Relaxed structures from a DFT study of Ta on B's site in Al7BN8 (Cm)

They can include metastable forms and reference structures, such as a clean host or a free molecule. Learned potentials proposed many of the starting structures, and made any amorphous part.

A periodic cell (Al105B14N120Ta, charge -2, atomic moments summing to 1.4 μB), relaxed in r2SCAN:
240
Lattice="9.7746 -9.1373 5.2844 -9.7746 -9.1373 -5.2844 4.8652 -9.1373 -10.5552" pbc="T T T"
Al -4.907 -18.263 -15.83
N -1.723 -20.039 -13.283
N -1.716 -16.458 -13.306
Al 0.047 -22.877 -13.152
Al -4.873 -16.712 -13.142
Al 0.063 -13.672 -13.134
N 0.834 -21.359 -12.288
N 0.509 -18.269 -12.28
Ta -2.079 -18.248 -12.293
N -4.255 -15.216 -12.256
N 0.854 -15.185 -12.276
Al -2.424 -15.091 -12.258
N 2.978 -21.326 -10.695
N 3.006 -15.218 -10.681
N -1.898 -12.176 -10.676
N 3.113 -24.362 -10.557
Al 4.87 -21.33 -10.55
Al -0.007 -12.179 -10.557
Al 0.11 -21.315 -10.543
N 3.084 -18.28 -10.538
Al -4.977 -15.233 -10.504
N -1.76 -15.24 -10.533
Al 0.12 -15.227 -10.532
N 3.114 -12.174 -10.527
Al 0.051 -18.269 -10.436
N -1.805 -18.277 -10.232
Al 2.471 -22.867 -9.672
N -4.259 -13.717 -9.656
N 5.489 -25.893 -9.64
N 5.497 -22.824 -9.632
N 0.642 -19.809 -9.61
Al 2.508 -19.788 -9.628
N 5.463 -19.832 -9.621
Al 2.523 -16.762 -9.637
N -4.276 -16.744 -9.639
N 0.658 -16.738 -9.611
N 5.478 -16.734 -9.647
Al -2.401 -13.729 -9.636
N 0.615 -13.677 -9.64
Al 2.495 -13.675 -9.649
N 5.498 -13.725 -9.648
N 0.599 -10.678 -9.64
Al 2.475 -10.686 -9.64
N 5.479 -10.629 -9.629
Al -2.426 -16.67 -9.52
N 3.023 -22.935 -7.868
Al 4.93 -22.85 -7.852
Al 9.837 -19.803 -7.86
Al 4.958 -16.767 -7.865
Al 9.823 -16.747 -7.87
Al -4.915 -13.765 -7.899
Al 0.075 -13.716 -7.86
Al 4.947 -13.704 -7.875
Al -4.82 -10.68 -7.871
Al 4.907 -10.677 -7.855
Al 0.07 -10.644 -7.858
N 2.999 -7.49 -7.87
N 7.92 -22.625 -7.784
N 7.92 -19.91 -7.788
Al 0.07 -19.823 -7.836
Al 4.942 -19.792 -7.839
N 3.031 -19.675 -7.782
N 3.048 -16.876 -7.795
Al 0.08 -16.725 -7.84
N 7.907 -16.638 -7.821
N 7.908 -13.922 -7.816
N -1.826 -13.822 -7.804
N 3.037 -13.589 -7.809
N 3.003 -10.798 -7.795
N -6.726 -10.703 -7.811
N -1.848 -10.531 -7.81
N -1.829 -16.581 -7.727
N 0.657 -21.332 -6.985
Al 2.499 -21.345 -6.96
N 5.698 -21.313 -7.012
B 7.344 -21.295 -7.004
N 10.437 -21.305 -6.989
N 0.817 -18.275 -7.015
B 2.454 -18.286 -6.991
N 5.537 -18.273 -6.994
Al 7.374 -18.271 -6.991
N 10.581 -18.272 -7.018
B 7.337 -15.252 -7.037
N -4.022 -15.227 -6.996
B -2.428 -15.232 -6.97
N 0.672 -15.217 -6.98
Al 2.508 -15.228 -6.983
N 5.695 -15.236 -7.026
N 10.418 -15.241 -7.001
Al 7.368 -12.311 -7.004
B -7.317 -12.151 -6.996
N -4.24 -12.213 -7.036
Al -2.404 -12.194 -7.005
N 0.817 -12.181 -7.02
B 2.441 -12.163 -7.004
N 5.532 -12.193 -7.004
N -4.055 -9.136 -7.031
B -2.421 -9.136 -7.014
N 0.667 -9.133 -7.007
Al 2.516 -9.109 -6.962
N 5.497 -9.13 -7.007
N 2.928 -6.094 -5.616
N 2.976 -18.281 -5.404
N 12.741 -18.278 -5.405
N -1.892 -15.218 -5.363
N 7.855 -15.235 -5.402
N -6.788 -12.175 -5.431
N 2.972 -12.166 -5.408
N -1.865 -9.134 -5.428
Al 5 -21.326 -5.253
Al 0.129 -18.277 -5.254
Al 4.874 -18.28 -5.279
N 8.011 -18.276 -5.265
Al 9.884 -18.278 -5.265
Al 0 -15.224 -5.269
N 3.139 -15.226 -5.256
Al 5.015 -15.228 -5.267
Al 9.75 -15.231 -5.287
Al -4.889 -12.187 -5.321
N -1.744 -12.192 -5.278
Al 0.129 -12.185 -5.266
Al 4.871 -12.174 -5.283
N 8.001 -12.171 -5.263
Al -4.737 -9.132 -5.273
Al 0.04 -9.123 -5.279
Al 0.167 -6.086 -5.272
N 3.129 -21.361 -5.234
N -6.631 -9.116 -5.234
N 3.081 -9.092 -5.207
Al 4.948 -9.13 -5.228
Al -7.28 -7.551 -4.465
Al 2.502 -19.855 -4.356
N 0.615 -19.82 -4.354
N 5.499 -19.77 -4.365
Al 7.375 -19.768 -4.368
Al -2.393 -16.781 -4.369
N 5.495 -16.776 -4.368
Al 7.376 -16.788 -4.374
N 0.622 -16.727 -4.359
Al 2.502 -16.723 -4.369
N 10.364 -16.73 -4.38
Al 12.242 -16.723 -4.393
N -4.282 -13.676 -4.367
Al -2.398 -13.665 -4.374
N 0.623 -13.726 -4.36
Al 2.501 -13.724 -4.378
N 5.496 -13.677 -4.367
Al 7.377 -13.681 -4.366
N 10.362 -13.73 -4.375
Al -7.285 -10.681 -4.448
N -4.215 -10.685 -4.42
Al -2.349 -10.683 -4.411
N 0.594 -10.644 -4.351
N -4.201 -7.584 -4.412
Al -2.328 -7.584 -4.397
N 0.615 -7.627 -4.353
N 0.634 -4.551 -4.359
N 5.478 -10.691 -4.343
Al 2.48 -10.605 -4.343
Al 2.545 -7.508 -4.272
Al 2.556 -4.672 -4.299
Al 7.35 -10.739 -4.245
Al -4.717 -10.743 -2.651
Al 0.078 -16.755 -2.583
Al 9.842 -16.769 -2.593
Al 4.969 -16.739 -2.587
Al 0.073 -13.697 -2.589
Al 4.963 -13.706 -2.585
Al 9.835 -13.69 -2.588
Al 0.047 -10.684 -2.574
Al 4.929 -10.637 -2.563
Al 0.1 -7.616 -2.574
Al 4.838 -7.56 -2.597
Al -4.713 -7.514 -2.645
Al 0.122 -4.576 -2.583
N -1.839 -16.877 -2.53
N 7.925 -16.877 -2.536
N 3.051 -16.608 -2.526
N 3.044 -13.834 -2.541
N -1.842 -13.581 -2.533
N 7.92 -13.572 -2.525
N -1.883 -10.779 -2.533
N 3.026 -10.613 -2.51
N -1.856 -7.5 -2.522
N -1.818 -4.69 -2.517
N 7.923 -10.822 -2.444
N 2.965 -7.973 -2.403
N 2.977 -4.235 -2.446
Al 2.583 -6.101 -1.908
N 10.552 -15.228 -1.781
B 12.205 -15.234 -1.784
N 0.667 -18.253 -1.705
Al 2.512 -18.242 -1.703
Al -2.383 -15.232 -1.724
N 0.824 -15.22 -1.745
B 2.479 -15.2 -1.747
N 5.562 -15.221 -1.735
Al 7.405 -15.225 -1.707
B -2.422 -12.208 -1.718
N 0.65 -12.196 -1.713
Al 2.494 -12.213 -1.7
N 5.705 -12.181 -1.724
B 7.348 -12.174 -1.689
N 0.773 -9.184 -1.716
B 2.437 -9.201 -1.689
Al -2.427 -9.133 -1.71
N 5.53 -9.11 -1.729
Al 7.366 -9.119 -1.692
B -2.397 -6.057 -1.708
N 0.695 -6.097 -1.737
Al -2.36 -3.039 -1.707
N 0.787 -3.007 -1.725
N 3.005 -15.184 -0.194
N 7.879 -12.192 -0.093
N 2.975 -9.185 -0.067
N 3.139 -6.102 -0.058
Al 0.121 -15.217 0.012
Al 4.909 -15.222 -0.019
N 8.048 -15.216 0.013
N 3.135 -12.187 0.03
Al 5.014 -12.182 0.026
Al 9.792 -12.2 0.024
Al 0.11 -9.15 0.023
Al 4.873 -9.139 -0.01
N 8.025 -9.135 0.031
Al 0.045 -6.088 -0.029
Al 5.009 -6.094 0.004
Al 0.122 -3.038 0.02
Al 2.509 -13.671 0.917
N 5.509 -13.734 0.928
Al 7.405 -13.744 0.926
Al 2.489 -10.704 0.935
N 5.513 -10.636 0.919
Al 7.393 -10.629 0.917
Al 2.503 -7.584 0.861
N 5.502 -7.642 0.917
Al 2.515 -4.617 0.851
Al 9.853 -10.629 2.71
N 7.935 -10.522 2.761
B 7.352 -9.142 3.556

A periodic cell (Al105B14N120Ta, charge -1, atomic moments summing to 1.8 μB), relaxed in r2SCAN:
240
Lattice="9.7746 -9.1373 5.2844 -9.7746 -9.1373 -5.2844 4.8652 -9.1373 -10.5552" pbc="T T T"
N -1.681 -20.186 -13.306
N -1.682 -16.365 -13.306
Al -4.862 -16.724 -13.15
Al 0.041 -22.87 -13.127
Al 0.041 -13.679 -13.127
Ta -2.152 -18.275 -12.449
N 0.853 -21.363 -12.27
N 0.495 -18.275 -12.284
N -4.245 -15.215 -12.274
N 0.853 -15.187 -12.27
Al -2.407 -15.069 -12.258
N 2.984 -21.328 -10.67
N 2.983 -15.221 -10.669
N -1.92 -12.171 -10.671
Al -4.909 -15.231 -10.559
Al -0.023 -12.177 -10.553
N 3.117 -24.359 -10.536
Al 0.106 -21.321 -10.533
Al 4.873 -21.327 -10.549
Al -0.008 -18.274 -10.458
N 3.085 -18.274 -10.545
N -1.778 -15.225 -10.521
Al 0.106 -15.228 -10.533
Al 4.872 -15.222 -10.549
N 3.117 -12.19 -10.536
Al 4.867 -9.138 -10.55
N -1.851 -18.275 -10.254
N 5.467 -25.904 -9.646
Al 2.477 -22.876 -9.643
N 5.489 -22.822 -9.633
N 0.626 -19.8 -9.617
Al 2.491 -19.779 -9.64
N 5.469 -19.818 -9.635
Al 2.49 -16.77 -9.64
N -4.305 -16.716 -9.615
N 0.625 -16.749 -9.617
N 5.469 -16.732 -9.635
N -4.285 -13.73 -9.642
Al -2.404 -13.721 -9.63
N 0.594 -13.678 -9.634
Al 2.477 -13.674 -9.643
N 5.489 -13.728 -9.633
N 0.6 -10.683 -9.638
Al 2.479 -10.698 -9.648
N 5.467 -10.646 -9.647
Al -2.423 -16.679 -9.537
Al 4.935 -22.846 -7.86
Al 4.937 -19.782 -7.852
Al 4.938 -16.768 -7.852
Al -4.823 -13.695 -7.862
Al 0.058 -13.713 -7.854
Al 4.935 -13.703 -7.86
Al -4.821 -10.667 -7.867
Al 4.913 -10.688 -7.866
Al 0.076 -10.646 -7.857
N 3.022 -22.962 -7.803
N 7.901 -22.596 -7.782
N 7.906 -19.894 -7.799
Al 0.056 -19.821 -7.845
Al 9.821 -19.801 -7.848
N 3.023 -19.67 -7.798
N 3.024 -16.88 -7.798
Al 0.056 -16.729 -7.846
N 7.906 -16.656 -7.799
Al 9.822 -16.749 -7.849
N 7.901 -13.954 -7.783
N -1.855 -13.822 -7.791
N 3.022 -13.588 -7.804
N -6.738 -10.789 -7.838
N 3 -10.816 -7.803
N -1.842 -10.535 -7.804
N 3 -7.459 -7.802
N -1.864 -16.577 -7.72
N 0.647 -21.328 -6.982
Al 2.487 -21.322 -6.983
N 5.684 -21.308 -7.016
B 7.334 -21.292 -7.02
N 10.418 -21.309 -6.985
N 0.799 -18.275 -7.015
B 2.439 -18.275 -7
N 5.527 -18.275 -6.989
Al 7.367 -18.275 -6.97
N 10.581 -18.275 -7.007
B 7.335 -15.258 -7.021
N -4.08 -15.223 -7.002
B -2.437 -15.23 -6.965
N 0.647 -15.221 -6.983
Al 2.487 -15.228 -6.983
N 5.685 -15.242 -7.017
N 10.418 -15.241 -6.985
Al 7.368 -12.343 -6.974
B -7.315 -12.195 -7.008
N -4.23 -12.182 -7.008
Al -2.39 -12.177 -6.982
N 0.807 -12.185 -7.012
B 2.434 -12.174 -7.007
N 5.53 -12.198 -6.99
N -4.044 -9.137 -7.036
B -2.421 -9.137 -7.016
N 0.677 -9.137 -6.998
Al 2.528 -9.137 -6.977
N 5.438 -9.138 -6.988
N -6.803 -12.191 -5.479
N 2.965 -18.274 -5.408
N 12.737 -18.274 -5.39
N -1.92 -15.213 -5.367
N 7.855 -15.241 -5.387
N 2.965 -12.179 -5.399
N -1.868 -9.137 -5.423
N 2.964 -6.095 -5.399
N 3.129 -21.323 -5.263
Al 5.007 -21.317 -5.258
Al 0.114 -18.275 -5.252
Al 4.868 -18.274 -5.274
Al -0.019 -15.223 -5.268
N 3.13 -15.226 -5.263
Al 5.007 -15.232 -5.258
Al 9.752 -15.234 -5.268
Al -4.906 -12.167 -5.294
N -1.743 -12.191 -5.26
Al 0.127 -12.189 -5.257
Al 4.866 -12.181 -5.275
N -6.593 -9.138 -5.336
Al -4.731 -9.138 -5.276
Al 0.018 -9.137 -5.286
Al 0.126 -6.086 -5.256
N 8.012 -18.275 -5.249
Al 9.889 -18.274 -5.25
N 7.997 -12.187 -5.237
N 3.079 -9.137 -5.218
Al 4.954 -9.137 -5.212
N 0.602 -19.824 -4.362
Al 2.485 -19.833 -4.378
N 5.493 -19.77 -4.36
Al 7.374 -19.763 -4.358
Al -2.399 -16.779 -4.355
N 5.493 -16.779 -4.36
Al 7.374 -16.786 -4.358
N 0.602 -16.725 -4.362
Al 2.485 -16.716 -4.378
N 10.375 -16.728 -4.354
Al 12.254 -16.714 -4.363
N -4.297 -13.667 -4.353
Al -2.408 -13.658 -4.356
N 0.613 -13.731 -4.357
Al 2.492 -13.735 -4.373
N 5.49 -13.682 -4.357
N -4.204 -10.684 -4.41
Al -2.35 -10.681 -4.395
Al -7.277 -10.618 -4.407
Al -7.277 -7.657 -4.408
N -4.204 -7.591 -4.411
Al -2.351 -7.593 -4.395
N 0.613 -4.544 -4.357
Al 2.492 -4.539 -4.373
Al 7.371 -13.691 -4.346
N 10.369 -13.733 -4.35
N 5.469 -10.697 -4.33
Al 7.352 -10.733 -4.253
N 0.592 -10.641 -4.346
Al 2.472 -10.635 -4.349
N 0.593 -7.634 -4.346
Al 2.472 -7.639 -4.349
Al 0.073 -16.763 -2.579
Al 9.85 -16.766 -2.572
Al 4.954 -16.744 -2.582
N 3.037 -16.623 -2.553
Al 0.074 -13.694 -2.582
Al 4.951 -13.716 -2.578
Al 9.833 -13.699 -2.57
Al -4.724 -10.759 -2.646
Al 0.051 -10.666 -2.57
Al 4.936 -10.653 -2.556
Al 0.05 -7.608 -2.57
Al 4.936 -7.621 -2.556
Al -4.725 -7.516 -2.646
Al 0.074 -4.581 -2.582
N -1.846 -16.878 -2.517
N 7.933 -16.877 -2.519
N 3.036 -13.811 -2.539
N -1.838 -13.583 -2.52
N 7.919 -13.59 -2.507
N -1.872 -10.771 -2.52
N 3.024 -10.532 -2.507
N 3.023 -7.742 -2.507
N -1.872 -7.504 -2.52
N -1.839 -4.691 -2.519
N 3.036 -4.463 -2.539
N 7.911 -10.835 -2.436
N 0.662 -18.275 -1.718
Al 2.507 -18.274 -1.742
Al -2.382 -15.231 -1.703
N 0.815 -15.224 -1.749
B 2.46 -15.217 -1.724
N 5.544 -15.229 -1.723
Al 7.385 -15.234 -1.697
N 10.581 -15.226 -1.727
B 12.208 -15.238 -1.723
B -2.422 -12.217 -1.699
N 0.651 -12.179 -1.716
Al 2.492 -12.183 -1.702
N 5.695 -12.189 -1.717
B 7.338 -12.181 -1.68
Al -2.454 -9.137 -1.707
N 0.81 -9.137 -1.731
B 2.444 -9.137 -1.709
N 5.537 -9.137 -1.706
Al 7.378 -9.137 -1.683
B -2.422 -6.058 -1.699
N 0.65 -6.095 -1.715
Al 2.492 -6.092 -1.702
N 0.815 -3.051 -1.749
Al -2.382 -3.043 -1.703
N 2.972 -15.221 -0.195
N 7.854 -12.198 -0.083
N 2.974 -9.137 -0.117
Al 0.133 -15.226 0.013
Al 4.869 -15.246 -0.009
N 8.031 -15.221 0.025
N 3.125 -12.183 0.026
Al 5.001 -12.189 0.033
Al 9.755 -12.189 0.016
Al 0.108 -9.138 0.017
Al 4.875 -9.137 0.01
N 8.011 -9.137 0.044
N 3.125 -6.093 0.026
Al 5.001 -6.086 0.033
Al 0.133 -3.049 0.013
Al 7.367 -13.753 0.929
Al 2.504 -13.691 0.909
N 5.477 -13.745 0.931
Al 2.488 -10.689 0.916
N 5.493 -10.637 0.928
Al 7.375 -10.632 0.929
Al 2.488 -7.586 0.916
N 5.493 -7.638 0.928
Al 2.504 -4.584 0.909
Al 9.848 -10.649 2.705
N 7.929 -10.534 2.767
B 7.346 -9.137 3.571

A periodic cell (Al105B14N120Ta, charge +1, atomic moments summing to 0.7 μB), relaxed in r2SCAN:
240
Lattice="9.7746 -9.1373 5.2844 -9.7746 -9.1373 -5.2844 4.8652 -9.1373 -10.5552" pbc="T T T"
N -1.747 -20.017 -13.246
Al -4.89 -16.707 -13.161
N -1.75 -16.532 -13.249
Al 0.049 -22.892 -13.132
Al 0.049 -13.658 -13.132
Ta -2.155 -18.271 -12.36
N 0.823 -21.369 -12.27
N 0.467 -18.275 -12.271
N -4.249 -15.221 -12.277
N 0.823 -15.18 -12.271
Al -2.418 -15.075 -12.252
N 2.969 -21.333 -10.671
N 2.969 -15.217 -10.671
N -1.925 -12.176 -10.674
Al -4.916 -15.228 -10.556
N 3.112 -24.368 -10.528
Al 0.111 -21.332 -10.519
Al 4.863 -21.323 -10.549
N 3.073 -18.275 -10.537
N -1.774 -15.236 -10.531
Al 0.112 -15.217 -10.519
Al 4.863 -15.226 -10.549
Al -0.028 -12.173 -10.549
N 3.112 -12.181 -10.527
Al 4.859 -9.137 -10.548
Al 0.05 -18.275 -10.426
N -1.831 -18.277 -10.333
N 5.486 -25.902 -9.638
Al 2.471 -22.882 -9.636
N 5.484 -22.819 -9.629
N 0.626 -19.808 -9.603
Al 2.498 -19.785 -9.624
N 5.462 -19.819 -9.63
Al 2.499 -16.765 -9.624
N -4.295 -16.724 -9.628
N 0.626 -16.742 -9.603
N 5.461 -16.731 -9.63
N -4.284 -13.735 -9.642
Al -2.404 -13.725 -9.631
N 0.59 -13.67 -9.628
Al 2.472 -13.668 -9.635
N 5.484 -13.73 -9.629
N 0.588 -10.681 -9.632
Al 2.46 -10.692 -9.647
N 5.487 -10.647 -9.638
Al -2.421 -16.672 -9.532
Al 4.928 -22.84 -7.855
Al -4.825 -13.702 -7.864
Al 4.929 -13.708 -7.855
Al -4.821 -10.674 -7.865
Al 4.886 -10.702 -7.876
Al 0.057 -10.647 -7.853
N 3.018 -22.966 -7.795
N 7.907 -22.632 -7.794
N 7.901 -19.904 -7.793
Al 0.065 -19.822 -7.825
Al 4.939 -19.781 -7.844
Al 9.82 -19.798 -7.847
N 3.027 -19.673 -7.785
N 3.027 -16.877 -7.785
Al 4.94 -16.768 -7.844
Al 9.82 -16.752 -7.847
Al 0.066 -16.728 -7.825
N 7.901 -16.646 -7.793
N 7.907 -13.917 -7.793
N -1.856 -13.831 -7.792
Al 0.058 -13.715 -7.846
N 3.018 -13.583 -7.795
N -6.738 -10.787 -7.803
N 2.996 -10.8 -7.802
N -1.859 -10.534 -7.799
N 2.996 -7.475 -7.802
N -1.854 -16.597 -7.733
N 0.649 -21.332 -6.974
Al 2.487 -21.322 -6.969
N 5.688 -21.313 -7.01
B 7.326 -21.287 -7.004
N 10.416 -21.301 -6.977
N 0.806 -18.275 -7.005
B 2.442 -18.275 -6.986
N 5.526 -18.275 -6.982
Al 7.363 -18.275 -6.968
N 10.579 -18.275 -7.001
B 7.326 -15.262 -7.004
N -4.077 -15.229 -7.008
B -2.438 -15.228 -6.966
N 0.649 -15.218 -6.974
Al 2.488 -15.228 -6.969
N 5.688 -15.236 -7.01
N 10.416 -15.249 -6.978
Al 7.357 -12.335 -6.968
B -7.32 -12.21 -7.02
N -4.232 -12.189 -7.011
Al -2.393 -12.185 -6.984
N 0.803 -12.182 -7.009
B 2.426 -12.182 -6.995
N 5.525 -12.189 -6.993
N -4.074 -9.137 -7.026
B -2.438 -9.137 -7.01
N 0.651 -9.137 -6.995
Al 2.489 -9.138 -6.979
N 5.525 -9.135 -7.016
N -6.785 -12.227 -5.457
N 2.967 -18.275 -5.394
N 12.737 -18.275 -5.381
N -1.918 -15.221 -5.374
N 7.849 -15.236 -5.389
N 2.96 -12.177 -5.398
N -1.899 -9.137 -5.415
N 2.96 -6.097 -5.397
Al 5.004 -21.318 -5.251
Al 4.866 -18.274 -5.269
Al -0.018 -15.227 -5.262
Al 5.004 -15.231 -5.251
Al 9.746 -15.239 -5.265
Al -4.885 -12.2 -5.301
N -1.755 -12.192 -5.259
Al 0.117 -12.19 -5.254
Al 4.858 -12.183 -5.272
Al -4.745 -9.138 -5.27
Al -0.006 -9.137 -5.282
Al 0.117 -6.085 -5.254
N 3.129 -21.324 -5.248
Al 0.119 -18.275 -5.242
N 8.005 -18.275 -5.246
Al 9.877 -18.275 -5.249
N 3.128 -15.226 -5.247
N 7.999 -12.177 -5.246
N -6.638 -9.138 -5.235
N 3.086 -9.137 -5.237
Al 4.949 -9.136 -5.216
Al -7.285 -10.708 -4.477
Al -7.286 -7.566 -4.482
N 0.607 -19.824 -4.35
Al 2.488 -19.831 -4.364
N 5.488 -19.771 -4.354
Al 7.366 -19.762 -4.358
Al -2.398 -16.784 -4.353
N 5.488 -16.778 -4.354
Al 7.366 -16.788 -4.357
Al 2.487 -16.718 -4.363
Al 12.235 -16.721 -4.363
N -4.286 -13.683 -4.352
Al -2.4 -13.671 -4.357
N 0.605 -13.73 -4.351
Al 2.483 -13.734 -4.369
N 5.49 -13.676 -4.357
N -4.238 -10.693 -4.404
Al -2.365 -10.688 -4.395
Al 2.461 -10.631 -4.353
N -4.239 -7.582 -4.404
Al -2.366 -7.586 -4.395
Al 2.461 -7.642 -4.353
N 0.604 -4.545 -4.351
Al 2.482 -4.54 -4.368
N 0.607 -16.725 -4.35
N 10.362 -16.732 -4.347
Al 7.37 -13.688 -4.347
N 10.364 -13.742 -4.343
N 5.478 -10.687 -4.344
N 0.58 -10.637 -4.349
N 0.58 -7.637 -4.349
Al 7.352 -10.741 -4.247
Al 0.072 -16.763 -2.574
Al 9.832 -16.765 -2.569
Al 4.953 -16.737 -2.581
Al 0.068 -13.692 -2.578
Al 4.949 -13.708 -2.579
Al 9.831 -13.698 -2.562
Al -4.696 -10.759 -2.637
Al 0.043 -10.667 -2.571
Al 4.932 -10.647 -2.56
Al 0.043 -7.608 -2.57
Al 4.933 -7.625 -2.56
Al -4.695 -7.516 -2.638
Al 0.068 -4.582 -2.578
N -1.844 -16.88 -2.512
N 7.915 -16.878 -2.514
N 3.036 -16.625 -2.519
N 3.03 -13.816 -2.532
N -1.848 -13.584 -2.512
N 7.918 -13.581 -2.508
N -1.897 -10.774 -2.517
N 3.02 -10.53 -2.517
N 3.02 -7.744 -2.517
N -1.897 -7.501 -2.517
N -1.848 -4.691 -2.511
N 3.03 -4.458 -2.531
N 7.92 -10.815 -2.449
N 0.664 -18.275 -1.704
Al 2.504 -18.275 -1.708
Al -2.386 -15.238 -1.699
N 0.819 -15.222 -1.737
B 2.455 -15.201 -1.737
N 5.543 -15.222 -1.726
Al 7.381 -15.227 -1.7
N 10.577 -15.23 -1.724
B 12.2 -15.23 -1.711
B -2.427 -12.222 -1.699
N 0.644 -12.177 -1.714
Al 2.487 -12.175 -1.704
N 5.697 -12.181 -1.723
B 7.336 -12.183 -1.681
Al -2.445 -9.138 -1.698
N 0.799 -9.137 -1.731
B 2.439 -9.137 -1.712
N 5.536 -9.137 -1.706
Al 7.377 -9.137 -1.671
B -2.426 -6.052 -1.699
N 0.643 -6.098 -1.713
Al 2.487 -6.099 -1.704
N 0.818 -3.052 -1.737
Al -2.386 -3.036 -1.699
N 2.989 -15.184 -0.174
N 7.856 -12.19 -0.09
N 2.969 -9.137 -0.12
Al 0.117 -15.216 0.015
Al 4.89 -15.212 -0.016
N 8.019 -15.219 0.026
N 3.127 -12.167 0.021
Al 5.005 -12.175 0.03
Al 9.757 -12.186 0.023
Al 0.105 -9.138 0.022
Al 4.872 -9.137 0.011
N 8.017 -9.137 0.048
N 3.127 -6.107 0.021
Al 5.006 -6.099 0.03
Al 0.117 -3.058 0.016
Al 2.497 -13.652 0.908
N 5.488 -13.729 0.932
Al 7.375 -13.741 0.928
Al 2.484 -10.681 0.917
N 5.495 -10.632 0.933
Al 7.377 -10.628 0.932
Al 2.484 -7.593 0.917
N 5.495 -7.643 0.932
Al 2.497 -4.623 0.909
Al 9.847 -10.649 2.711
N 7.931 -10.532 2.773
B 7.344 -9.137 3.57

A periodic cell (Al42B5N48Ta, charge +2), relaxed in HSE06:
96
Lattice="9.7657 0 0.0055 4.8829 -9.1373 0.0027 -0.0177 0 -10.5579" pbc="T T T"
Al 5.003 -6.08 -10.547
N 12.902 -6.098 -10.54
Al 9.886 -3.059 -10.545
N 8.02 -3.042 -10.543
N 3.119 -0.001 -10.513
Al 5.007 -0.001 -10.548
Al 7.357 -7.577 -9.761
Al 2.475 -1.563 -9.763
N 10.385 -7.585 -9.673
Al 12.254 -7.59 -9.688
Al 2.484 -4.628 -9.652
N 5.502 -1.555 -9.676
Al 7.371 -1.55 -9.692
N 5.486 -7.636 -9.63
N 10.37 -4.595 -9.624
N 5.488 -4.545 -9.627
Al 7.367 -4.511 -9.649
N 10.37 -1.503 -9.628
Al 4.85 -7.551 -7.892
N 8.005 -7.499 -7.932
Al 9.955 -7.54 -7.902
Al 4.946 -4.596 -7.86
Al 9.829 -4.544 -7.857
N 3.122 -1.64 -7.934
Al 5.072 -1.6 -7.905
Al 9.733 -1.59 -7.891
N 12.725 -7.5 -7.802
N 3.033 -4.766 -7.798
N 7.917 -4.373 -7.793
N 7.841 -1.638 -7.805
N 5.538 -6.112 -6.997
N 10.595 -6.058 -6.992
B 12.212 -6.087 -6.988
Al 7.367 -5.958 -6.974
Al 2.484 -3.181 -6.976
N 5.713 -3.082 -6.995
B 7.329 -3.05 -6.989
N 10.421 -3.028 -6.995
N 0.662 -0.003 -7.017
Ta 2.604 0 -7.02
N 5.391 -0.001 -6.99
Al 7.32 0 -6.976
N 12.748 -6.096 -5.406
N 7.865 -3.043 -5.408
Al 4.876 -6.094 -5.273
N 8.006 -6.102 -5.259
N 3.123 -3.038 -5.261
Al 9.76 -3.045 -5.271
Al 9.892 -6.079 -5.242
Al 5.009 -3.06 -5.245
Al 0.03 -0.001 -5.188
Al 4.982 -0.001 -5.167
N 7.942 -0.001 -5.247
N 3.051 -0.001 -5.135
N 5.491 -7.599 -4.352
Al 2.498 -4.55 -4.361
N 5.5 -4.605 -4.362
Al 7.381 -4.589 -4.359
N 10.383 -4.534 -4.359
N 10.391 -7.607 -4.33
Al 12.262 -7.624 -4.338
N 5.509 -1.532 -4.333
Al 7.38 -1.515 -4.34
N 10.373 -1.541 -4.348
Al 7.364 -7.51 -4.246
Al 2.481 -1.629 -4.249
Al 4.957 -7.625 -2.558
Al 4.966 -4.563 -2.582
Al 9.849 -4.577 -2.579
Al 4.974 -1.549 -2.553
Al 9.839 -1.515 -2.554
N 12.813 -7.748 -2.509
Al 9.856 -7.59 -2.55
N 7.936 -7.46 -2.463
N 7.931 -4.695 -2.528
N 3.048 -4.443 -2.53
N 3.053 -1.679 -2.466
N 7.93 -1.391 -2.511
N 5.721 -6.089 -1.737
B 7.352 -6.062 -1.714
N 10.444 -6.077 -1.712
Al 12.278 -6.088 -1.704
B 2.47 -3.077 -1.717
N 5.561 -3.062 -1.715
Al 7.396 -3.051 -1.707
N 10.605 -3.05 -1.734
N 0.679 -0.001 -1.714
Al 2.515 0 -1.7
N 5.716 -0.001 -1.741
B 7.349 0 -1.727
N 7.872 -6.044 -0.153
N 2.99 -3.096 -0.155
N 7.88 -0.001 -0.139
Al 9.774 -6.074 -0.011
Al 4.891 -3.067 -0.014
Al 0.006 -0.001 -0.007
